Relaxed structures from a DFT study of CH2NC(CH3)NC adsorbed on Ru(0001)

They can include metastable forms and reference structures, such as a clean host or a free molecule. Learned potentials proposed many of the starting structures, and made any amorphous part.

A slab (C4H5N2Ru64), relaxed in rev-vdW-DF2 with the first 32 atoms held:
75
Lattice="10.8425 0 0 -5.4212 9.3898 0 0 0 25" pbc="T T F"
Ru 0 1.565 6
Ru 2.711 1.565 6
Ru 5.421 1.565 6
Ru 8.132 1.565 6
Ru -1.355 3.912 6
Ru 1.355 3.912 6
Ru 4.066 3.912 6
Ru 6.777 3.912 6
Ru -2.711 6.26 6
Ru 0 6.26 6
Ru 2.711 6.26 6
Ru 5.421 6.26 6
Ru -4.066 8.607 6
Ru -1.355 8.607 6
Ru 1.355 8.607 6
Ru 4.066 8.607 6
Ru 1.355 0.783 8.138
Ru 4.066 0.783 8.138
Ru 6.777 0.783 8.138
Ru 9.487 0.783 8.138
Ru 0 3.13 8.138
Ru 2.711 3.13 8.138
Ru 5.421 3.13 8.138
Ru 8.132 3.13 8.138
Ru -1.355 5.477 8.138
Ru 1.355 5.477 8.138
Ru 4.066 5.477 8.138
Ru 6.777 5.477 8.138
Ru -2.711 7.825 8.138
Ru 0 7.825 8.138
Ru 2.711 7.825 8.138
Ru 5.421 7.825 8.138
Ru 0 1.558 10.259
Ru 2.717 1.561 10.271
Ru 5.433 1.566 10.274
Ru 8.14 1.568 10.268
Ru -1.36 3.917 10.268
Ru 1.365 3.912 10.271
Ru 4.074 3.907 10.276
Ru 6.782 3.921 10.259
Ru -2.703 6.25 10.263
Ru 5.433 6.249 10.278
Ru 0.01 6.257 10.271
Ru 2.71 6.256 10.271
Ru -4.061 8.602 10.263
Ru -1.35 8.605 10.267
Ru 1.364 8.599 10.27
Ru 4.071 8.599 10.252
Ru 6.753 0.726 12.325
Ru 1.373 0.777 12.324
Ru 4.072 0.786 12.335
Ru 2.714 3.126 12.329
Ru 0.031 3.151 12.312
Ru -1.317 5.501 12.333
Ru 1.352 5.474 12.332
Ru 4.038 5.495 12.331
Ru -2.717 7.809 12.335
Ru -0.005 7.827 12.327
Ru 2.714 7.818 12.322
Ru 5.435 7.807 12.326
Ru 9.497 0.782 12.373
Ru 5.343 3.092 12.383
Ru 6.768 5.565 12.411
Ru 8.171 3.089 12.474
C 6.699 4.001 13.654
N 8.414 2.396 14.366
C 9.324 1.293 14.46
H -0.528 1.6 14.839
N 6.659 3.736 14.952
H 8.933 0.45 15.052
C 7.569 2.82 15.319
H 7.176 1.258 16.729
C 7.602 2.275 16.708
H 8.632 2.209 17.085
H 7.004 2.913 17.366

A slab (C4H5N2Ru64), relaxed in rev-vdW-DF2 with the first 32 atoms held:
75
Lattice="10.8425 0 0 -5.4212 9.3898 0 0 0 25" pbc="T T F"
Ru 0 1.565 6
Ru 2.711 1.565 6
Ru 5.421 1.565 6
Ru 8.132 1.565 6
Ru -1.355 3.912 6
Ru 1.355 3.912 6
Ru 4.066 3.912 6
Ru 6.777 3.912 6
Ru -2.711 6.26 6
Ru 0 6.26 6
Ru 2.711 6.26 6
Ru 5.421 6.26 6
Ru -4.066 8.607 6
Ru -1.355 8.607 6
Ru 1.355 8.607 6
Ru 4.066 8.607 6
Ru 1.355 0.783 8.138
Ru 4.066 0.783 8.138
Ru 6.777 0.783 8.138
Ru 9.487 0.783 8.138
Ru 0 3.13 8.138
Ru 2.711 3.13 8.138
Ru 5.421 3.13 8.138
Ru 8.132 3.13 8.138
Ru -1.355 5.477 8.138
Ru 1.355 5.477 8.138
Ru 4.066 5.477 8.138
Ru 6.777 5.477 8.138
Ru -2.711 7.825 8.138
Ru 0 7.825 8.138
Ru 2.711 7.825 8.138
Ru 5.421 7.825 8.138
Ru 5.423 6.252 10.248
Ru 0 1.562 10.279
Ru 2.712 1.571 10.277
Ru 5.418 1.566 10.283
Ru 8.138 1.571 10.289
Ru -1.349 3.91 10.269
Ru 1.357 3.901 10.276
Ru 4.074 3.907 10.271
Ru 6.784 3.909 10.268
Ru -2.704 6.257 10.26
Ru 0.007 6.264 10.265
Ru 2.704 6.258 10.277
Ru -4.06 8.606 10.258
Ru -1.339 8.603 10.271
Ru 1.363 8.591 10.253
Ru 4.065 8.588 10.259
Ru 1.385 0.795 12.321
Ru 4.024 0.802 12.329
Ru -0.005 3.126 12.33
Ru 2.716 3.149 12.335
Ru 5.414 3.155 12.329
Ru 8.144 3.181 12.333
Ru 1.362 5.44 12.33
Ru -1.351 5.493 12.338
Ru 4.061 5.454 12.327
Ru 6.787 5.48 12.319
Ru -2.672 7.82 12.325
Ru 9.487 0.795 12.364
Ru 6.755 0.898 12.372
Ru -0.093 7.793 12.416
Ru 5.474 7.835 12.36
Ru 2.788 7.8 12.476
C 1.279 8.588 13.569
N 3.685 8.785 14.093
C 5.032 8.357 14.386
N 6.956 0.101 14.558
C 8.278 0.187 14.841
H -5.189 9.134 14.858
H 5.036 7.43 14.984
H 9.767 1.406 15.805
C 8.759 1.011 15.985
H 8.061 1.839 16.154
H 8.785 0.394 16.899

A slab (C4H5N2Ru64), relaxed in rev-vdW-DF2 with the first 32 atoms held:
75
Lattice="10.8425 0 0 -5.4212 9.3898 0 0 0 25" pbc="T T F"
Ru 0 1.565 6
Ru 2.711 1.565 6
Ru 5.421 1.565 6
Ru 8.132 1.565 6
Ru -1.355 3.912 6
Ru 1.355 3.912 6
Ru 4.066 3.912 6
Ru 6.777 3.912 6
Ru -2.711 6.26 6
Ru 0 6.26 6
Ru 2.711 6.26 6
Ru 5.421 6.26 6
Ru -4.066 8.607 6
Ru -1.355 8.607 6
Ru 1.355 8.607 6
Ru 4.066 8.607 6
Ru 1.355 0.783 8.138
Ru 4.066 0.783 8.138
Ru 6.777 0.783 8.138
Ru 9.487 0.783 8.138
Ru 0 3.13 8.138
Ru 2.711 3.13 8.138
Ru 5.421 3.13 8.138
Ru 8.132 3.13 8.138
Ru -1.355 5.477 8.138
Ru 1.355 5.477 8.138
Ru 4.066 5.477 8.138
Ru 6.777 5.477 8.138
Ru -2.711 7.825 8.138
Ru 0 7.825 8.138
Ru 2.711 7.825 8.138
Ru 5.421 7.825 8.138
Ru 0.002 1.567 10.264
Ru 2.72 1.559 10.268
Ru 5.439 1.563 10.274
Ru 8.147 1.553 10.26
Ru -1.35 3.898 10.264
Ru 1.365 3.912 10.271
Ru 4.07 3.911 10.271
Ru 6.792 3.906 10.266
Ru 2.712 6.248 10.272
Ru -2.712 6.254 10.26
Ru 0.011 6.254 10.272
Ru 5.426 6.256 10.251
Ru -4.061 8.602 10.262
Ru -1.35 8.602 10.27
Ru 1.361 8.606 10.275
Ru 4.067 8.608 10.278
Ru 1.34 0.78 12.333
Ru 4.078 0.78 12.334
Ru 0.039 3.148 12.33
Ru 2.71 3.116 12.328
Ru 5.37 3.13 12.323
Ru -1.321 5.492 12.313
Ru 1.359 5.468 12.334
Ru 4.063 5.477 12.321
Ru -2.704 7.84 12.324
Ru -0.001 7.822 12.329
Ru 2.713 7.785 12.33
Ru 5.414 7.839 12.325
Ru 6.709 0.726 12.385
Ru 9.557 0.728 12.405
Ru 6.786 5.481 12.374
Ru 8.12 3.181 12.479
C 8.175 1.442 13.658
N 7.63 3.73 14.366
C 7.133 5.072 14.46
H -2.949 5.771 14.85
N 7.926 1.544 14.956
H 6.204 5.155 15.046
C 7.584 2.788 15.322
C 7.135 3.092 16.712
H 6.041 3.232 16.738
H 7.594 4.019 17.084
H 7.393 2.257 17.371

A slab (C4H5N2Ru64), relaxed in rev-vdW-DF2 with the first 32 atoms held:
75
Lattice="10.8425 0 0 -5.4212 9.3898 0 0 0 25" pbc="T T F"
Ru 0 1.565 6
Ru 2.711 1.565 6
Ru 5.421 1.565 6
Ru 8.132 1.565 6
Ru -1.355 3.912 6
Ru 1.355 3.912 6
Ru 4.066 3.912 6
Ru 6.777 3.912 6
Ru -2.711 6.26 6
Ru 0 6.26 6
Ru 2.711 6.26 6
Ru 5.421 6.26 6
Ru -4.066 8.607 6
Ru -1.355 8.607 6
Ru 1.355 8.607 6
Ru 4.066 8.607 6
Ru 1.355 0.783 8.138
Ru 4.066 0.783 8.138
Ru 6.777 0.783 8.138
Ru 9.487 0.783 8.138
Ru 0 3.13 8.138
Ru 2.711 3.13 8.138
Ru 5.421 3.13 8.138
Ru 8.132 3.13 8.138
Ru -1.355 5.477 8.138
Ru 1.355 5.477 8.138
Ru 4.066 5.477 8.138
Ru 6.777 5.477 8.138
Ru -2.711 7.825 8.138
Ru 0 7.825 8.138
Ru 2.711 7.825 8.138
Ru 5.421 7.825 8.138
Ru 0.011 6.249 10.234
Ru 0.011 1.549 10.27
Ru 2.714 1.561 10.268
Ru 5.428 1.566 10.27
Ru 8.133 1.559 10.268
Ru -1.344 3.902 10.255
Ru 1.354 3.917 10.268
Ru 4.071 3.912 10.265
Ru 6.78 3.909 10.268
Ru -2.691 6.255 10.262
Ru 2.708 6.253 10.278
Ru 5.426 6.254 10.276
Ru -4.059 8.604 10.276
Ru -1.349 8.607 10.287
Ru 1.367 8.605 10.278
Ru 4.079 8.603 10.276
Ru 1.353 0.797 12.322
Ru 4.065 0.84 12.322
Ru 6.796 0.799 12.326
Ru 9.487 0.78 12.325
Ru -0.002 3.086 12.323
Ru 2.7 3.146 12.334
Ru 5.411 3.126 12.325
Ru 8.137 3.086 12.317
Ru 4.032 5.473 12.335
Ru 2.756 7.846 12.331
Ru 5.397 7.827 12.326
Ru -1.445 5.414 12.426
Ru 1.41 5.448 12.423
Ru 6.795 5.469 12.357
Ru -2.732 7.873 12.402
Ru 0.025 7.902 12.368
C -0.022 6.211 13.6
C -2.634 5.809 14.208
H 7.085 5.506 14.267
N -2.579 7.212 14.456
N -0.141 7.232 14.478
C -1.385 7.81 14.686
H -2.193 5.184 15.005
H 4.879 0.349 15.175
H 3.08 0.241 15.307
C -1.392 9.1 15.451
H -1.295 8.855 16.524

A slab (C4H5N2Ru64), relaxed in rev-vdW-DF2 with the first 32 atoms held:
75
Lattice="10.8425 0 0 -5.4212 9.3898 0 0 0 25" pbc="T T F"
Ru 0 1.565 6
Ru 2.711 1.565 6
Ru 5.421 1.565 6
Ru 8.132 1.565 6
Ru -1.355 3.912 6
Ru 1.355 3.912 6
Ru 4.066 3.912 6
Ru 6.777 3.912 6
Ru -2.711 6.26 6
Ru 0 6.26 6
Ru 2.711 6.26 6
Ru 5.421 6.26 6
Ru -4.066 8.607 6
Ru -1.355 8.607 6
Ru 1.355 8.607 6
Ru 4.066 8.607 6
Ru 1.355 0.783 8.138
Ru 4.066 0.783 8.138
Ru 6.777 0.783 8.138
Ru 9.487 0.783 8.138
Ru 0 3.13 8.138
Ru 2.711 3.13 8.138
Ru 5.421 3.13 8.138
Ru 8.132 3.13 8.138
Ru -1.355 5.477 8.138
Ru 1.355 5.477 8.138
Ru 4.066 5.477 8.138
Ru 6.777 5.477 8.138
Ru -2.711 7.825 8.138
Ru 0 7.825 8.138
Ru 2.711 7.825 8.138
Ru 5.421 7.825 8.138
Ru -0.001 1.56 10.272
Ru 2.724 1.565 10.259
Ru 5.405 1.561 10.282
Ru 8.132 1.558 10.267
Ru -1.354 3.905 10.269
Ru 1.369 3.905 10.268
Ru 4.078 3.907 10.254
Ru 6.79 3.906 10.271
Ru -2.712 6.26 10.28
Ru 0.007 6.251 10.262
Ru 2.717 6.257 10.26
Ru 5.431 6.26 10.263
Ru -4.048 8.608 10.268
Ru -1.354 8.618 10.274
Ru 1.37 8.61 10.262
Ru 4.075 8.6 10.275
Ru 6.784 0.794 12.328
Ru 9.478 0.774 12.33
Ru -0.021 3.137 12.327
Ru 5.458 3.141 12.33
Ru 8.125 3.108 12.328
Ru -1.355 5.429 12.311
Ru 1.377 5.444 12.321
Ru 4.064 5.469 12.331
Ru 6.76 5.468 12.327
Ru 0.02 7.782 12.346
Ru 2.73 7.818 12.323
Ru 5.437 7.824 12.335
Ru 1.251 0.756 12.363
Ru 2.705 3.242 12.398
Ru -2.667 7.747 12.403
Ru 4.077 0.751 12.524
C 2.61 1.73 13.639
H -0.041 7.666 14.239
C -1.206 7.804 14.193
N -1.581 9.145 14.314
N 2.355 1.376 14.905
H -1.594 7.095 14.938
C 2.977 0.251 15.242
H -3.449 8.075 16.291
C -2.761 8.913 16.503
H -1.858 8.499 16.974
H 2.159 0.205 17.197
